Relaxed crystal structures

Sr4Se3S (R-3m), relaxed in r2SCAN+rVV10:
{"group": "R-3m", "cell": {"a": 4.373, "c": 42.869}, "sites": [["Sr", "6c", 0, 0, 0.127], ["Sr", "6c", 0, 0, 0.3757], ["Se", "3a", 0, 0, 0], ["Se", "6c", 0, 0, 0.2486], ["S", "3b", 0, 0, 0.5]]}

Sr4Se3S (Pm-3m), relaxed in r2SCAN+rVV10:
{"group": "Pm-3m", "cell": {"a": 6.188}, "sites": [["S", "1a", 0, 0, 0], ["Se", "3c", 0, 0.5, 0.5], ["Sr", "1b", 0.5, 0.5, 0.5], ["Sr", "3d", 0.5, 0, 0]]}

Ba4Se3Br (I4/mmm), relaxed in r2SCAN+rVV10:
{"group": "I4/mmm", "cell": {"a": 6.577, "c": 13.164}, "sites": [["Ba", "4c", 0, 0.5, 0], ["Ba", "4e", 0, 0, 0.2427], ["Se", "2a", 0, 0, 0], ["Se", "4d", 0, 0.5, 0.25], ["Br", "2b", 0, 0, 0.5]]}

Ba4Se3S (I4/mmm), relaxed in r2SCAN+rVV10:
{"group": "I4/mmm", "cell": {"a": 6.558, "c": 13.107}, "sites": [["Ba", "4c", 0, 0.5, 0], ["Ba", "4e", 0, 0, 0.2555], ["Se", "2a", 0, 0, 0], ["Se", "4d", 0, 0.5, 0.25], ["S", "2b", 0, 0, 0.5]]}

Hg4Se3S (P-43m), relaxed in r2SCAN+rVV10:
{"group": "P-43m", "cell": {"a": 6.081}, "sites": [["Hg", "4e", 0.2438, 0.2438, 0.2438], ["S", "1a", 0, 0, 0], ["Se", "3c", 0, 0.5, 0.5]]}

Hg4Se3S (P-43m), relaxed in r2SCANh:
{"group": "P-43m", "cell": {"a": 6.1}, "sites": [["Hg", "4e", 0.244, 0.244, 0.244], ["S", "1a", 0, 0, 0], ["Se", "3c", 0, 0.5, 0.5]]}
